Relaxed surfaces of Rh3La5Se2 (Cmmm)

Miller indices refer to the conventional cell with roughly a = 4.3 Å, b = 29.4 Å, c = 4.0 Å. A slab's termination, or an adsorbate's site, needn't be the most stable one. Unless it was free, the lattice is the bulk crystal's, which may come from another functional.

A (010) slab (5 La, 3 Rh and 2 Se atoms), relaxed in r2SCAN with the first 2 atoms held:
10
Lattice="4.0927 0 0 0 4.3438 0 0 0 27.485" pbc="T T F"
Rh 0 2.172 13.357
La 2.046 0 13.626
Se 2.046 2.172 7.681
La 0 0 8.229
La 2.046 2.172 10.841
Rh 0 0 11.006
Se 2.046 0 16.63
La 0 2.172 16.756
Rh 0 2.172 19.36
La 2.046 0 19.621

A (010) slab (5 La, 3 Rh and 2 Se atoms), relaxed in r2SCAN with the first 2 atoms held:
10
Lattice="4.0927 0 0 0 4.3438 0 0 0 27.5257" pbc="T T F"
La 0 0 13.599
Se 2.046 2.172 13.626
La 2.046 0 7.744
Rh 0 2.172 8.303
Rh 0 0 10.328
La 2.046 2.172 10.618
La 2.046 2.172 16.709
Rh 0 0 16.764
La 0 0 19.378
Se 2.046 2.172 19.889
